Relaxed structures from a DFT study of a Ge vacancy near the interface of pseudomorphic Si0.5Ge0.5 on Si(001)

They can include metastable forms and reference structures, such as a clean host or a free molecule. Learned potentials proposed many of the starting structures, and made any amorphous part.

A periodic cell (Ge59Si180, charge -3, net moment 1 μB), relaxed in r2SCAN:
239
Lattice="12.174 0 0 0 12.174 0 0 0 33.1968" pbc="T T T"
Ge 7.898 0.591 0.713
Si 11.576 1.815 0.695
Si 3.034 3.022 0.748
Si 6.664 4.264 0.689
Ge 10.335 5.469 0.689
Ge 1.821 6.673 0.739
Si 5.455 7.965 0.707
Ge 9.106 9.16 0.723
Ge 0.616 10.311 0.722
Si 4.258 11.572 0.744
Ge 0.001 0.017 2.139
Si 3.632 1.205 2.133
Ge 7.23 2.448 2.13
Ge 10.973 3.621 2.125
Si 2.396 4.813 2.133
Ge 6.056 6.105 2.074
Si 4.874 9.76 2.119
Ge 9.765 7.311 2.156
Si 1.206 8.496 2.153
Si 8.458 10.953 2.154
Si 1.841 0.612 3.539
Si 5.423 1.787 3.54
Si 0.605 4.252 3.541
Ge 4.21 5.472 3.525
Ge 3.037 9.149 3.536
Si 6.658 10.352 3.544
Ge 10.29 11.552 3.541
Ge 9.1 3.035 3.553
Ge 7.875 6.721 3.555
Si 11.609 7.881 3.551
Si 12.171 6.056 4.91
Si 3.624 7.301 4.927
Si 7.252 8.545 4.934
Si 2.436 11 4.934
Si 6.049 12.166 4.928
Ge 9.685 1.204 5.029
Ge 1.194 2.422 4.97
Ge 4.832 3.61 4.97
Ge 8.458 4.862 4.999
Ge 10.95 9.696 4.95
Ge 1.819 6.652 6.332
Ge 5.444 7.875 6.338
Si 4.236 11.592 6.309
Si 7.803 0.612 6.373
Si 11.542 1.811 6.403
Si 3.008 3.043 6.395
Si 6.646 4.203 6.398
Ge 10.361 5.473 6.367
Ge 9.069 9.093 6.376
Ge 0.611 10.416 6.366
Si 10.948 3.623 7.748
Ge 4.829 9.767 7.724
Si 12.147 0.038 7.819
Ge 3.618 1.203 7.784
Si 7.202 2.4 7.778
Si 2.434 4.843 7.772
Ge 6.024 6.01 7.822
Si 9.683 7.266 7.786
Ge 1.174 8.511 7.757
Ge 8.474 10.99 7.791
Ge 9.086 3.012 9.106
Si 1.783 0.61 9.204
Si 5.42 1.844 9.231
Ge 0.593 4.24 9.163
Si 4.189 5.365 9.243
Si 7.885 6.676 9.155
Ge 11.495 7.9 9.2
Ge 3.014 9.136 9.186
Ge 6.609 10.396 9.246
Si 10.333 11.552 9.17
Ge 9.669 1.178 10.585
Si 1.224 2.437 10.588
Ge 8.453 4.848 10.559
Si 0.006 6.073 10.578
Ge 3.642 7.252 10.593
Ge 7.292 8.494 10.584
Si 10.9 9.757 10.57
Si 2.414 10.974 10.553
Ge 5.941 0.061 10.736
Si 4.686 3.533 10.692
Ge 0.58 10.389 11.928
Ge 11.57 1.789 11.962
Ge 6.593 4.168 11.993
Ge 10.339 5.474 11.958
Si 1.805 6.639 11.976
Si 5.481 7.877 11.981
Si 9.117 9.193 11.967
Si 7.866 0.616 12.051
Si 2.897 2.837 12.189
Ge 3.981 11.716 12.202
Ge 1.264 8.516 13.331
Ge 4.911 9.749 13.316
Si 0.332 0.106 13.363
Si 7.154 2.358 13.446
Ge 10.918 3.632 13.416
Si 2.392 4.832 13.353
Ge 6.039 6.066 13.418
Ge 9.703 7.349 13.363
Si 8.665 11.022 13.367
Si 2.672 0.944 13.999
Si 10.574 11.638 14.688
Ge 5.161 1.719 14.771
Si 9.023 3.032 14.763
Si 0.624 4.261 14.775
Si 4.192 5.428 14.792
Si 7.912 6.667 14.777
Ge 11.579 7.969 14.779
Ge 3.111 9.118 14.811
Ge 6.788 10.418 14.751
Ge 1.436 2.331 15.928
Ge 2.541 11.217 15.923
Ge 9.806 1.228 16.12
Si 8.533 4.865 16.148
Si 11.027 9.841 16.14
Si 6.119 0.037 16.188
Si 4.883 3.65 16.169
Ge 0.03 6.084 16.171
Si 3.678 7.254 16.172
Ge 7.354 8.52 16.163
Si 11.719 1.845 17.425
Si 0.73 10.449 17.421
Si 7.958 0.608 17.52
Si 3.075 3.073 17.528
Si 6.714 4.276 17.511
Si 10.352 5.468 17.53
Si 5.49 7.903 17.537
Si 9.219 9.172 17.517
Si 4.309 11.561 17.522
Si 1.876 6.71 17.56
Si 0.062 0.03 18.841
Si 11.031 3.633 18.84
Si 1.271 8.595 18.832
Si 3.703 1.232 18.869
Si 7.35 2.446 18.87
Si 2.471 4.876 18.909
Si 6.125 6.091 18.896
Si 9.789 7.325 18.874
Si 4.897 9.744 18.888
Si 8.564 10.968 18.891
Si 1.873 0.627 20.232
Si 5.521 1.838 20.24
Si 9.192 3.045 20.217
Si 0.64 4.274 20.25
Si 7.958 6.718 20.242
Si 11.627 7.945 20.216
Si 3.074 9.146 20.249
Si 6.732 10.348 20.244
Si 10.408 11.587 20.223
Si 4.3 5.487 20.262
Si 6.123 0.007 21.602
Si 9.78 1.226 21.598
Si 1.251 2.442 21.606
Si 4.912 3.657 21.614
Si 8.574 4.877 21.587
Si 0.039 6.112 21.596
Si 3.682 7.317 21.613
Si 7.34 8.532 21.616
Si 10.997 9.756 21.593
Si 2.466 10.975 21.607
Si 7.95 0.615 22.964
Si 11.598 1.836 22.971
Si 3.076 3.052 22.971
Si 6.743 4.271 22.963
Si 10.386 5.497 22.963
Si 1.858 6.705 22.975
Si 5.509 7.924 22.975
Si 9.171 9.144 22.968
Si 0.64 10.36 22.97
Si 4.294 11.577 22.969
Si 0.023 0.008 24.337
Si 3.678 1.225 24.336
Si 7.337 2.441 24.33
Si 10.986 3.665 24.331
Si 2.461 4.875 24.337
Si 6.117 6.092 24.333
Si 9.767 7.314 24.335
Si 1.241 8.53 24.337
Si 4.895 9.749 24.336
Si 8.55 10.964 24.335
Si 1.849 0.618 25.7
Si 5.506 1.834 25.696
Si 9.158 3.052 25.699
Si 0.632 4.271 25.702
Si 4.287 5.482 25.698
Si 7.939 6.703 25.701
Si 11.588 7.922 25.705
Si 3.066 9.139 25.699
Si 6.72 10.354 25.7
Si 10.37 11.573 25.705
Si 6.103 0.005 27.062
Si 9.757 1.224 27.069
Si 1.234 2.442 27.067
Si 4.888 3.654 27.065
Si 8.538 4.872 27.067
Si 0.015 6.093 27.07
Si 3.666 7.306 27.061
Si 7.319 8.525 27.066
Si 10.97 9.745 27.071
Si 2.45 10.963 27.063
Si 7.923 0.614 28.43
Si 11.582 1.832 28.433
Si 3.059 3.05 28.431
Si 6.71 4.261 28.434
Si 10.36 5.48 28.434
Si 1.84 6.704 28.434
Si 5.488 7.911 28.426
Si 9.139 9.136 28.435
Si 0.624 10.357 28.43
Si 4.273 11.571 28.427
Si 0.015 0.005 29.8
Si 3.655 1.219 29.796
Si 7.304 2.43 29.803
Si 10.964 3.651 29.802
Si 2.444 4.875 29.799
Si 6.085 6.083 29.796
Si 9.735 7.303 29.798
Si 1.223 8.532 29.797
Si 4.872 9.736 29.785
Si 8.523 10.962 29.8
Si 1.838 0.608 31.176
Si 5.469 1.829 31.17
Si 9.132 3.037 31.163
Si 0.621 4.255 31.163
Si 4.262 5.481 31.176
Si 7.901 6.697 31.164
Si 11.563 7.919 31.152
Si 3.051 9.136 31.163
Si 6.686 10.35 31.156
Si 10.357 11.573 31.155
Si 9.758 1.216 32.53
Si 1.228 2.433 32.544
Si 4.84 3.645 32.546
Si 8.48 4.853 32.514
Si -0.001 6.089 32.499
Si 3.661 7.318 32.533
Si 7.271 8.522 32.522
Si 10.949 9.743 32.509
Si 2.465 10.957 32.54
Si 6.05 12.162 32.524

A periodic cell (Ge59Si180, charge -3, net moment 1 μB), relaxed in r2SCAN:
239
Lattice="12.174 0 0 0 12.174 0 0 0 33.1968" pbc="T T T"
Ge 7.912 0.583 0.71
Si 11.593 1.808 0.691
Si 3.048 3.011 0.747
Si 6.677 4.256 0.689
Ge 10.348 5.461 0.686
Ge 1.839 6.658 0.736
Si 5.47 7.954 0.708
Ge 9.121 9.151 0.72
Ge 0.632 10.299 0.72
Si 4.271 11.56 0.745
Ge 0.029 0.009 2.132
Si 3.657 1.194 2.133
Ge 7.254 2.439 2.13
Ge 11.002 3.615 2.121
Si 2.424 4.801 2.136
Ge 6.081 6.096 2.078
Si 1.235 8.482 2.148
Si 4.897 9.748 2.121
Si 8.484 10.946 2.15
Ge 9.792 7.304 2.154
Si 1.871 0.592 3.538
Si 5.451 1.77 3.541
Ge 9.134 3.021 3.545
Si 0.636 4.236 3.543
Ge 4.242 5.45 3.532
Si 11.646 7.856 3.545
Ge 3.066 9.124 3.539
Si 6.689 10.339 3.539
Ge 10.325 11.535 3.531
Ge 7.909 6.709 3.556
Si 0.038 6.038 4.917
Si 3.657 7.276 4.937
Si 7.292 8.537 4.931
Ge 11.004 9.678 4.931
Si 2.475 10.98 4.932
Si 6.087 12.15 4.927
Ge 9.733 1.189 5.016
Ge 1.233 2.404 4.968
Ge 4.879 3.59 4.98
Ge 8.511 4.849 4.994
Ge 5.484 7.864 6.333
Si 4.277 11.566 6.309
Si 7.86 0.59 6.355
Si 11.588 1.783 6.402
Si 3.048 3.021 6.396
Si 6.712 4.184 6.394
Ge 10.414 5.439 6.381
Ge 1.856 6.623 6.353
Ge 9.136 9.064 6.35
Ge 0.657 10.388 6.365
Ge 4.861 9.744 7.737
Ge 8.564 10.964 7.75
Si 0.025 0.009 7.817
Ge 3.668 1.181 7.779
Si 7.298 2.38 7.767
Si 11.012 3.583 7.767
Si 2.473 4.803 7.792
Ge 6.088 6.001 7.801
Si 9.734 7.245 7.779
Ge 1.217 8.491 7.772
Si 7.943 6.652 9.148
Si 1.837 0.576 9.205
Si 5.503 1.836 9.174
Ge 9.178 2.956 9.15
Ge 0.648 4.17 9.214
Si 4.252 5.372 9.21
Ge 11.537 7.862 9.21
Ge 3.044 9.119 9.222
Ge 6.717 10.339 9.175
Si 10.397 11.517 9.172
Ge 6.124 0.036 10.593
Si 4.821 3.558 10.617
Ge 8.539 4.832 10.55
Si 0.05 6.028 10.585
Ge 3.669 7.212 10.609
Ge 7.327 8.459 10.58
Si 10.93 9.719 10.574
Si 2.42 10.962 10.592
Ge 9.828 1.124 10.652
Si 1.301 2.349 10.654
Si 7.953 0.597 12.024
Ge 6.678 4.195 11.974
Ge 10.401 5.434 11.983
Si 1.833 6.564 11.994
Si 5.502 7.862 11.979
Si 9.135 9.153 11.974
Ge 0.581 10.323 11.977
Ge 4.24 11.611 11.992
Ge 11.73 1.658 12.139
Si 3.075 2.887 12.1
Ge 1.266 8.433 13.339
Ge 4.86 9.695 13.334
Si 7.349 2.407 13.39
Ge 11.011 3.585 13.445
Si 2.45 4.769 13.39
Ge 6.059 6.061 13.416
Ge 9.716 7.308 13.38
Si 8.555 10.956 13.368
Si 3.531 1.056 13.591
Si 0.198 11.997 13.639
Si 10.367 11.512 14.745
Ge 5.468 1.854 14.753
Si 9.119 3.039 14.786
Si 0.706 4.102 14.814
Si 4.187 5.523 14.8
Si 7.905 6.666 14.789
Ge 11.577 7.906 14.803
Ge 2.956 9.374 14.806
Ge 6.699 10.403 14.758
Ge 2.101 11.844 15.511
Si 3.595 7.406 16.127
Si 6.065 0.047 16.197
Ge 9.754 1.193 16.161
Ge 1.319 2.171 16.187
Si 4.839 3.709 16.166
Si 8.517 4.86 16.156
Ge 0.044 5.984 16.173
Ge 7.293 8.515 16.172
Si 10.941 9.762 16.197
Si 4.093 11.699 17.347
Si 0.652 10.548 17.353
Si 7.888 0.62 17.542
Si 6.673 4.3 17.516
Si 10.323 5.469 17.542
Si 1.839 6.765 17.543
Si 5.403 7.955 17.523
Si 11.571 1.863 17.577
Si 3.044 3.099 17.563
Si 9.132 9.15 17.551
Si 1.203 8.672 18.776
Si 4.768 9.86 18.769
Si 12.137 0.014 18.895
Si 3.666 1.259 18.886
Si 7.286 2.466 18.887
Si 10.928 3.672 18.919
Si 2.437 4.931 18.901
Si 6.061 6.133 18.881
Si 9.738 7.322 18.889
Si 8.499 10.977 18.904
Si 1.813 0.646 20.228
Si 0.6 4.305 20.248
Si 7.895 6.731 20.242
Si 11.585 7.982 20.196
Si 3.014 9.195 20.199
Si 6.619 10.388 20.192
Si 5.469 1.862 20.264
Si 9.101 3.073 20.269
Si 4.256 5.519 20.267
Si 10.323 11.594 20.268
Si 6.073 0.025 21.607
Si 9.714 1.244 21.627
Si 1.207 2.466 21.603
Si 4.862 3.688 21.625
Si 8.497 4.908 21.617
Si 12.172 6.149 21.585
Si 3.634 7.368 21.586
Si 7.263 8.569 21.581
Si 10.939 9.763 21.607
Si 2.417 10.998 21.598
Si 7.893 0.627 22.983
Si 11.554 1.858 22.971
Si 3.029 3.073 22.974
Si 6.683 4.294 22.99
Si 10.342 5.523 22.955
Si 1.819 6.737 22.961
Si 5.457 7.949 22.965
Si 9.101 9.158 22.956
Si 0.595 10.377 22.966
Si 4.244 11.593 22.969
Si 12.162 0.027 24.334
Si 3.641 1.244 24.335
Si 7.291 2.457 24.343
Si 10.947 3.69 24.326
Si 2.423 4.904 24.329
Si 6.068 6.123 24.34
Si 9.717 7.334 24.329
Si 1.205 8.553 24.334
Si 4.858 9.769 24.336
Si 8.511 10.975 24.34
Si 1.816 0.632 25.699
Si 5.466 1.845 25.704
Si 9.126 3.064 25.697
Si 0.599 4.29 25.696
Si 4.247 5.5 25.702
Si 7.901 6.715 25.703
Si 11.55 7.938 25.696
Si 3.034 9.152 25.699
Si 6.686 10.363 25.704
Si 10.34 11.584 25.702
Si 6.079 0.015 27.066
Si 9.734 1.236 27.066
Si 1.21 2.46 27.061
Si 4.861 3.67 27.067
Si 8.511 4.883 27.066
Si 12.161 6.11 27.065
Si 3.639 7.322 27.065
Si 7.296 8.537 27.07
Si 10.948 9.758 27.07
Si 2.428 10.977 27.062
Si 7.907 0.619 28.429
Si 11.565 1.839 28.429
Si 3.038 3.057 28.431
Si 6.69 4.265 28.434
Si 10.34 5.487 28.431
Si 1.817 6.712 28.433
Si 5.469 7.915 28.428
Si 9.123 9.142 28.436
Si 0.608 10.363 28.428
Si 4.255 11.575 28.429
Si 0.009 0.013 29.797
Si 3.647 1.225 29.795
Si 7.296 2.434 29.803
Si 10.956 3.659 29.799
Si 2.434 4.883 29.797
Si 6.077 6.087 29.797
Si 9.728 7.309 29.798
Si 1.215 8.539 29.797
Si 4.865 9.741 29.787
Si 8.517 10.969 29.8
Si 1.837 0.605 31.175
Si 5.466 1.825 31.171
Si 9.13 3.036 31.161
Si 0.618 4.254 31.161
Si 4.259 5.478 31.175
Si 7.899 6.694 31.163
Si 11.561 7.917 31.152
Si 3.05 9.132 31.164
Si 6.685 10.348 31.156
Si 10.357 11.573 31.154
Si 9.768 1.217 32.528
Si 1.237 2.433 32.541
Si 4.848 3.643 32.547
Si 8.487 4.851 32.514
Si 0.009 6.087 32.498
Si 3.672 7.314 32.533
Si 7.28 8.52 32.522
Si 10.958 9.743 32.507
Si 2.474 10.955 32.539
Si 6.057 12.159 32.525

A periodic cell (Ge59Si180, charge -2), relaxed in r2SCAN:
239
Lattice="12.174 0 0 0 12.174 0 0 0 33.1968" pbc="T T T"
Ge 7.899 0.59 0.713
Si 11.578 1.814 0.696
Si 3.036 3.021 0.747
Si 6.666 4.263 0.69
Ge 10.337 5.468 0.689
Ge 1.823 6.671 0.738
Si 5.456 7.963 0.707
Ge 9.108 9.158 0.724
Ge 0.617 10.31 0.722
Si 4.259 11.57 0.743
Ge 0.002 0.016 2.14
Si 3.635 1.204 2.132
Ge 7.233 2.448 2.13
Ge 10.975 3.62 2.125
Si 2.399 4.813 2.132
Ge 6.058 6.104 2.074
Si 4.876 9.759 2.119
Ge 9.767 7.309 2.156
Si 1.208 8.495 2.152
Si 8.46 10.952 2.153
Si 1.842 0.61 3.539
Si 5.425 1.786 3.54
Si 0.607 4.251 3.541
Ge 4.212 5.47 3.525
Ge 3.039 9.147 3.535
Si 6.66 10.351 3.543
Ge 10.291 11.55 3.542
Ge 9.103 3.034 3.553
Ge 7.877 6.72 3.554
Si 11.611 7.88 3.551
Si 0 6.055 4.91
Si 3.626 7.3 4.927
Si 7.254 8.543 4.934
Si 2.438 10.999 4.934
Si 6.05 12.165 4.928
Ge 9.687 1.203 5.029
Ge 1.197 2.421 4.97
Ge 4.835 3.61 4.97
Ge 8.46 4.861 4.998
Ge 10.952 9.695 4.951
Ge 1.822 6.652 6.332
Ge 5.445 7.874 6.338
Si 4.237 11.59 6.308
Si 7.805 0.611 6.373
Si 11.544 1.81 6.402
Si 3.01 3.042 6.395
Si 6.648 4.202 6.397
Ge 10.364 5.471 6.366
Ge 9.07 9.092 6.375
Ge 0.612 10.415 6.366
Si 10.95 3.622 7.747
Ge 4.83 9.766 7.724
Si 12.148 0.037 7.818
Ge 3.62 1.202 7.784
Si 7.204 2.399 7.778
Si 2.436 4.842 7.772
Ge 6.026 6.009 7.821
Si 9.685 7.264 7.785
Ge 1.176 8.511 7.757
Ge 8.476 10.989 7.791
Ge 9.088 3.011 9.106
Si 1.784 0.609 9.204
Si 5.421 1.843 9.23
Ge 0.595 4.24 9.162
Si 4.19 5.365 9.243
Si 7.886 6.675 9.154
Ge 11.496 7.899 9.2
Ge 3.016 9.135 9.186
Ge 6.611 10.395 9.245
Si 10.334 11.551 9.17
Ge 9.671 1.177 10.586
Si 1.225 2.437 10.588
Ge 8.454 4.848 10.559
Si 0.007 6.072 10.577
Ge 3.643 7.251 10.593
Ge 7.294 8.494 10.584
Si 10.9 9.757 10.569
Si 2.415 10.973 10.553
Ge 5.942 0.06 10.735
Si 4.687 3.533 10.691
Ge 0.58 10.389 11.928
Ge 11.571 1.789 11.963
Ge 6.593 4.169 11.993
Ge 10.339 5.475 11.958
Si 1.806 6.639 11.976
Si 5.481 7.877 11.98
Si 9.117 9.193 11.967
Si 7.866 0.615 12.05
Si 2.898 2.838 12.188
Ge 3.982 11.716 12.2
Ge 1.264 8.516 13.331
Ge 4.911 9.749 13.317
Si 0.334 0.106 13.362
Si 7.152 2.358 13.445
Ge 10.918 3.632 13.416
Si 2.392 4.832 13.353
Ge 6.039 6.066 13.418
Ge 9.703 7.349 13.363
Si 8.665 11.022 13.367
Si 2.675 0.945 13.995
Si 10.574 11.639 14.688
Ge 5.159 1.72 14.772
Si 9.022 3.032 14.763
Si 0.622 4.261 14.775
Si 4.192 5.429 14.791
Si 7.911 6.667 14.777
Ge 11.578 7.969 14.779
Ge 3.11 9.119 14.811
Ge 6.788 10.418 14.751
Ge 1.435 2.331 15.928
Ge 2.539 11.219 15.923
Ge 9.805 1.229 16.12
Si 8.532 4.866 16.148
Si 11.027 9.842 16.14
Si 6.118 0.037 16.188
Si 4.881 3.651 16.17
Ge 0.029 6.085 16.171
Si 3.676 7.255 16.172
Ge 7.353 8.521 16.164
Si 11.718 1.845 17.425
Si 0.729 10.45 17.421
Si 7.956 0.609 17.52
Si 3.073 3.074 17.529
Si 6.712 4.276 17.511
Si 10.35 5.469 17.53
Si 5.488 7.904 17.537
Si 9.218 9.173 17.517
Si 4.308 11.562 17.522
Si 1.874 6.711 17.56
Si 0.06 0.031 18.841
Si 11.03 3.634 18.84
Si 1.269 8.596 18.833
Si 3.701 1.233 18.869
Si 7.348 2.447 18.87
Si 2.469 4.877 18.91
Si 6.123 6.092 18.896
Si 9.787 7.326 18.874
Si 4.895 9.745 18.889
Si 8.562 10.969 18.891
Si 1.87 0.628 20.232
Si 5.518 1.839 20.24
Si 9.19 3.046 20.216
Si 7.955 6.719 20.242
Si 11.625 7.946 20.216
Si 3.072 9.147 20.25
Si 6.73 10.349 20.244
Si 10.405 11.588 20.223
Si 0.637 4.275 20.25
Si 4.297 5.488 20.262
Si 6.121 0.009 21.602
Si 9.777 1.227 21.599
Si 1.249 2.444 21.606
Si 4.909 3.658 21.615
Si 8.572 4.878 21.587
Si 0.036 6.114 21.597
Si 3.68 7.318 21.613
Si 7.338 8.533 21.616
Si 10.995 9.757 21.593
Si 2.464 10.976 21.608
Si 7.948 0.616 22.964
Si 11.596 1.837 22.971
Si 3.074 3.053 22.972
Si 6.741 4.272 22.963
Si 10.383 5.498 22.963
Si 1.855 6.706 22.975
Si 5.507 7.925 22.975
Si 9.169 9.145 22.968
Si 0.638 10.361 22.971
Si 4.292 11.578 22.969
Si 0.021 0.009 24.338
Si 3.676 1.226 24.336
Si 7.336 2.442 24.331
Si 10.984 3.667 24.331
Si 2.459 4.876 24.337
Si 6.116 6.093 24.333
Si 9.765 7.316 24.336
Si 1.239 8.532 24.337
Si 4.894 9.75 24.337
Si 8.549 10.965 24.335
Si 1.847 0.618 25.7
Si 5.504 1.835 25.696
Si 9.157 3.052 25.699
Si 0.63 4.271 25.702
Si 4.286 5.482 25.698
Si 7.937 6.704 25.701
Si 11.586 7.922 25.705
Si 3.065 9.139 25.699
Si 6.718 10.355 25.699
Si 10.368 11.574 25.705
Si 6.102 0.006 27.062
Si 9.756 1.225 27.07
Si 1.233 2.443 27.067
Si 4.888 3.655 27.065
Si 8.537 4.872 27.067
Si 0.015 6.094 27.071
Si 3.666 7.307 27.061
Si 7.318 8.526 27.066
Si 10.969 9.746 27.072
Si 2.449 10.964 27.063
Si 7.922 0.614 28.431
Si 11.582 1.831 28.434
Si 3.059 3.05 28.431
Si 6.709 4.261 28.435
Si 10.36 5.481 28.435
Si 1.84 6.703 28.434
Si 5.487 7.912 28.426
Si 9.138 9.136 28.436
Si 0.624 10.357 28.429
Si 4.273 11.571 28.427
Si 0.016 0.004 29.8
Si 3.656 1.219 29.796
Si 7.305 2.43 29.804
Si 10.965 3.652 29.802
Si 2.445 4.875 29.798
Si 6.085 6.084 29.796
Si 9.735 7.304 29.799
Si 1.223 8.532 29.796
Si 4.873 9.736 29.785
Si 8.523 10.963 29.8
Si 1.839 0.606 31.175
Si 5.469 1.828 31.17
Si 9.134 3.036 31.163
Si 0.623 4.255 31.163
Si 4.262 5.481 31.175
Si 7.901 6.696 31.163
Si 11.563 7.918 31.152
Si 3.051 9.135 31.162
Si 6.686 10.349 31.156
Si 10.357 11.572 31.155
Si 9.759 1.216 32.531
Si 1.229 2.432 32.544
Si 4.842 3.646 32.547
Si 8.482 4.853 32.515
Si 0.001 6.088 32.499
Si 3.662 7.318 32.533
Si 7.274 8.521 32.523
Si 10.95 9.743 32.511
Si 2.466 10.956 32.541
Si 6.051 12.162 32.524
